Relaxed structures from a DFT study of CH2C(CH2)N adsorbed on Cu(111)

They can include metastable forms and reference structures, such as a clean host or a free molecule. Learned potentials proposed many of the starting structures, and made any amorphous part.

A slab (C3Cu64H4N), relaxed in rev-vdW-DF2 with the first 32 atoms held:
72
Lattice="10.2041 0 0 -5.102 8.837 0 0 0 22.5" pbc="T T F"
Cu 1.276 0.736 6
Cu 3.826 0.736 6
Cu 6.378 0.736 6
Cu 8.929 0.736 6
Cu 0 2.946 6
Cu 2.551 2.946 6
Cu 5.102 2.946 6
Cu 7.653 2.946 6
Cu -1.276 5.155 6
Cu 1.275 5.155 6
Cu 3.826 5.155 6
Cu 6.378 5.155 6
Cu -2.551 7.364 6
Cu 0 7.364 6
Cu 2.551 7.364 6
Cu 5.102 7.364 6
Cu 0 0 8.083
Cu 2.551 0 8.083
Cu 5.102 0 8.083
Cu 7.653 0 8.083
Cu -1.276 2.209 8.083
Cu 1.275 2.209 8.083
Cu 3.826 2.209 8.083
Cu 6.378 2.209 8.083
Cu -2.551 4.418 8.083
Cu 0 4.418 8.083
Cu 2.551 4.418 8.083
Cu 5.102 4.418 8.083
Cu -3.827 6.628 8.083
Cu -1.276 6.628 8.083
Cu 1.276 6.628 8.083
Cu 3.826 6.628 8.083
Cu -0.024 1.496 10.129
Cu 1.259 3.707 10.128
Cu 3.804 3.702 10.131
Cu -2.579 5.9 10.147
Cu -0.024 5.901 10.149
Cu 5.079 5.899 10.139
Cu -3.853 8.127 10.148
Cu -1.299 8.12 10.144
Cu 3.791 8.112 10.143
Cu 2.508 1.494 10.153
Cu 5.09 1.475 10.157
Cu 7.631 1.488 10.195
Cu -1.319 3.685 10.17
Cu 6.378 3.674 10.177
Cu 2.526 5.941 10.187
Cu 1.257 8.112 10.177
Cu 9.03 0.76 12.141
Cu 3.732 0.757 12.194
Cu 0.013 3.024 12.161
Cu 2.525 2.98 12.205
Cu 5.044 2.976 12.191
Cu -1.31 5.184 12.209
Cu 1.251 5.18 12.199
Cu 3.802 5.165 12.209
Cu 6.349 5.167 12.21
Cu -0.091 7.344 12.19
Cu 5.108 7.332 12.169
Cu -2.586 7.374 12.21
Cu 6.197 0.746 12.27
Cu 1.246 0.763 12.281
Cu 7.653 3.002 12.377
Cu 2.536 7.337 12.368
N 7.451 0.019 13.532
C 8.327 0.903 14.076
C 9.728 0.524 14.216
C 7.913 2.293 14.312
H 4.8 8.3 14.425
H 6.881 2.378 14.674
H 0.182 1.208 14.759
H -1.592 2.897 14.901

A slab (C3Cu64H4N), relaxed in rev-vdW-DF2 with the first 32 atoms held:
72
Lattice="10.2041 0 0 -5.102 8.837 0 0 0 22.5" pbc="T T F"
Cu 1.276 0.736 6
Cu 3.826 0.736 6
Cu 6.378 0.736 6
Cu 8.929 0.736 6
Cu 0 2.946 6
Cu 2.551 2.946 6
Cu 5.102 2.946 6
Cu 7.653 2.946 6
Cu -1.276 5.155 6
Cu 1.275 5.155 6
Cu 3.826 5.155 6
Cu 6.378 5.155 6
Cu -2.551 7.364 6
Cu 0 7.364 6
Cu 2.551 7.364 6
Cu 5.102 7.364 6
Cu 0 0 8.083
Cu 2.551 0 8.083
Cu 5.102 0 8.083
Cu 7.653 0 8.083
Cu -1.276 2.209 8.083
Cu 1.275 2.209 8.083
Cu 3.826 2.209 8.083
Cu 6.378 2.209 8.083
Cu -2.551 4.418 8.083
Cu 0 4.418 8.083
Cu 2.551 4.418 8.083
Cu 5.102 4.418 8.083
Cu -3.827 6.628 8.083
Cu -1.276 6.628 8.083
Cu 1.276 6.628 8.083
Cu 3.826 6.628 8.083
Cu -0.021 1.493 10.149
Cu 7.633 1.492 10.141
Cu -1.286 3.701 10.145
Cu 1.252 3.699 10.13
Cu -2.58 5.909 10.129
Cu -0.031 5.914 10.129
Cu -3.854 8.11 10.14
Cu 1.252 8.108 10.144
Cu 3.802 8.105 10.149
Cu 2.538 1.487 10.154
Cu 5.076 1.483 10.167
Cu 3.8 3.694 10.199
Cu 6.342 3.691 10.157
Cu 2.55 5.885 10.17
Cu 5.056 5.888 10.176
Cu -1.308 8.148 10.183
Cu 1.202 0.703 12.18
Cu 6.403 0.716 12.181
Cu 8.899 0.745 12.208
Cu 2.374 2.968 12.169
Cu 7.676 2.967 12.19
Cu -1.315 5.19 12.2
Cu 1.201 5.223 12.166
Cu 6.371 5.19 12.186
Cu -2.593 7.373 12.201
Cu -0.038 7.389 12.198
Cu 2.522 7.386 12.208
Cu 5.068 7.38 12.202
Cu -0.049 2.962 12.266
Cu 5.216 2.962 12.258
Cu 3.765 0.707 12.359
Cu 3.784 5.211 12.38
N 4 2.212 13.533
C 3.133 3.1 14.09
C 1.736 2.726 14.24
C 3.551 4.49 14.312
H 1.549 1.665 14.437
H 4.588 4.578 14.659
H 1.077 3.415 14.774
H 2.86 5.095 14.909

A slab (C3Cu64H4N), relaxed in rev-vdW-DF2 with the first 32 atoms held:
72
Lattice="10.2041 0 0 -5.102 8.837 0 0 0 22.5" pbc="T T F"
Cu 1.276 0.736 6
Cu 3.826 0.736 6
Cu 6.378 0.736 6
Cu 8.929 0.736 6
Cu 0 2.946 6
Cu 2.551 2.946 6
Cu 5.102 2.946 6
Cu 7.653 2.946 6
Cu -1.276 5.155 6
Cu 1.275 5.155 6
Cu 3.826 5.155 6
Cu 6.378 5.155 6
Cu -2.551 7.364 6
Cu 0 7.364 6
Cu 2.551 7.364 6
Cu 5.102 7.364 6
Cu 0 0 8.083
Cu 2.551 0 8.083
Cu 5.102 0 8.083
Cu 7.653 0 8.083
Cu -1.276 2.209 8.083
Cu 1.275 2.209 8.083
Cu 3.826 2.209 8.083
Cu 6.378 2.209 8.083
Cu -2.551 4.418 8.083
Cu 0 4.418 8.083
Cu 2.551 4.418 8.083
Cu 5.102 4.418 8.083
Cu -3.827 6.628 8.083
Cu -1.276 6.628 8.083
Cu 1.276 6.628 8.083
Cu 3.826 6.628 8.083
Cu -0.029 1.489 10.146
Cu 2.526 1.489 10.148
Cu 5.066 1.492 10.145
Cu 1.251 3.699 10.145
Cu -2.572 5.91 10.127
Cu -0.02 5.901 10.136
Cu -1.309 8.104 10.15
Cu 1.249 8.111 10.128
Cu 3.79 8.118 10.132
Cu 7.612 1.515 10.175
Cu -1.328 3.685 10.177
Cu 3.816 3.706 10.206
Cu 6.341 3.71 10.184
Cu 2.553 5.888 10.17
Cu 5.072 5.899 10.165
Cu -3.846 8.109 10.159
Cu 3.757 0.708 12.184
Cu 6.338 0.682 12.178
Cu 1.232 0.764 12.213
Cu 8.893 0.769 12.204
Cu -0.03 2.959 12.216
Cu 2.49 2.952 12.199
Cu -1.251 5.189 12.183
Cu 1.246 5.167 12.208
Cu 6.421 5.291 12.178
Cu -0.026 7.372 12.196
Cu 2.508 7.391 12.2
Cu 5.033 7.447 12.174
Cu 5.012 2.826 12.269
Cu -2.578 7.394 12.258
Cu 7.645 2.967 12.36
Cu 3.775 5.221 12.372
N 6.24 3.49 13.578
C 5.912 4.699 14.1
C 4.496 5.057 14.303
C -3.26 5.708 14.253
H -2.258 5.329 14.477
H 3.889 4.212 14.652
H -3.522 6.642 14.758
H 4.328 5.96 14.901

A slab (C3Cu64H4N), relaxed in rev-vdW-DF2 with the first 32 atoms held:
72
Lattice="10.2041 0 0 -5.102 8.837 0 0 0 22.5" pbc="T T F"
Cu 1.276 0.736 6
Cu 3.826 0.736 6
Cu 6.378 0.736 6
Cu 8.929 0.736 6
Cu 0 2.946 6
Cu 2.551 2.946 6
Cu 5.102 2.946 6
Cu 7.653 2.946 6
Cu -1.276 5.155 6
Cu 1.275 5.155 6
Cu 3.826 5.155 6
Cu 6.378 5.155 6
Cu -2.551 7.364 6
Cu 0 7.364 6
Cu 2.551 7.364 6
Cu 5.102 7.364 6
Cu 0 0 8.083
Cu 2.551 0 8.083
Cu 5.102 0 8.083
Cu 7.653 0 8.083
Cu -1.276 2.209 8.083
Cu 1.275 2.209 8.083
Cu 3.826 2.209 8.083
Cu 6.378 2.209 8.083
Cu -2.551 4.418 8.083
Cu 0 4.418 8.083
Cu 2.551 4.418 8.083
Cu 5.102 4.418 8.083
Cu -3.827 6.628 8.083
Cu -1.276 6.628 8.083
Cu 1.276 6.628 8.083
Cu 3.826 6.628 8.083
Cu -0.031 1.482 10.149
Cu 5.083 1.487 10.146
Cu 1.259 3.701 10.121
Cu 2.524 5.915 10.136
Cu 5.072 5.913 10.129
Cu -3.853 8.103 10.129
Cu -1.298 8.11 10.146
Cu 1.254 8.118 10.143
Cu 2.527 1.492 10.158
Cu 7.648 1.494 10.203
Cu -1.291 3.689 10.177
Cu 3.789 3.701 10.153
Cu 6.36 3.682 10.15
Cu -2.557 5.878 10.177
Cu -0.041 5.893 10.179
Cu 3.795 8.146 10.172
Cu 0.09 2.961 12.145
Cu 1.276 0.694 12.167
Cu 3.798 0.744 12.212
Cu 6.323 0.738 12.195
Cu 5.014 2.957 12.195
Cu 1.286 5.212 12.188
Cu 3.791 5.189 12.201
Cu 6.282 5.204 12.179
Cu -2.574 7.375 12.196
Cu -0.03 7.389 12.207
Cu 2.513 7.389 12.199
Cu 5.069 7.372 12.198
Cu 2.52 2.972 12.271
Cu 7.487 2.973 12.282
Cu 8.932 0.717 12.375
Cu -1.286 5.215 12.372
N -1.525 3.732 13.577
C -0.608 2.869 14.085
C 0.784 3.29 14.201
C 9.235 1.461 14.297
H 0.928 4.355 14.417
H 8.208 1.329 14.661
H 1.471 2.626 14.735
H -0.243 0.873 14.87

A slab (C3Cu64H4N), relaxed in rev-vdW-DF2 with the first 32 atoms held:
72
Lattice="10.2041 0 0 -5.102 8.837 0 0 0 22.5" pbc="T T F"
Cu 1.276 0.736 6
Cu 3.826 0.736 6
Cu 6.378 0.736 6
Cu 8.929 0.736 6
Cu 0 2.946 6
Cu 2.551 2.946 6
Cu 5.102 2.946 6
Cu 7.653 2.946 6
Cu -1.276 5.155 6
Cu 1.275 5.155 6
Cu 3.826 5.155 6
Cu 6.378 5.155 6
Cu -2.551 7.364 6
Cu 0 7.364 6
Cu 2.551 7.364 6
Cu 5.102 7.364 6
Cu 0 0 8.083
Cu 2.551 0 8.083
Cu 5.102 0 8.083
Cu 7.653 0 8.083
Cu -1.276 2.209 8.083
Cu 1.275 2.209 8.083
Cu 3.826 2.209 8.083
Cu 6.378 2.209 8.083
Cu -2.551 4.418 8.083
Cu 0 4.418 8.083
Cu 2.551 4.418 8.083
Cu 5.102 4.418 8.083
Cu -3.827 6.628 8.083
Cu -1.276 6.628 8.083
Cu 1.276 6.628 8.083
Cu 3.826 6.628 8.083
Cu -0.019 1.489 10.146
Cu 5.077 1.48 10.123
Cu -1.29 3.705 10.129
Cu -0.033 5.908 10.13
Cu 2.541 5.907 10.149
Cu -3.852 8.112 10.143
Cu -1.309 8.114 10.136
Cu 3.805 8.111 10.146
Cu 2.529 1.51 10.179
Cu 7.626 1.485 10.156
Cu 1.285 3.695 10.177
Cu 3.814 3.693 10.18
Cu 6.354 3.706 10.151
Cu -2.606 5.897 10.172
Cu 5.081 5.887 10.201
Cu 1.24 8.125 10.152
Cu 3.783 0.701 12.187
Cu 1.24 0.752 12.207
Cu 8.909 0.759 12.211
Cu 5.137 2.859 12.155
Cu -0.02 2.962 12.196
Cu 7.691 2.966 12.167
Cu -1.299 5.18 12.198
Cu 1.184 5.215 12.179
Cu -2.591 7.387 12.198
Cu -0.047 7.381 12.201
Cu 2.498 7.437 12.194
Cu 5.075 7.414 12.194
Cu 6.342 0.751 12.268
Cu 3.719 5.289 12.276
Cu 2.497 2.925 12.375
Cu 6.396 5.168 12.374
N 3.658 3.884 13.578
C 4.866 3.537 14.091
C 5.211 2.126 14.218
C 5.894 4.565 14.3
H 4.37 1.458 14.432
H 6.136 1.874 14.746
H 5.485 5.519 14.655
H 6.768 4.244 14.878
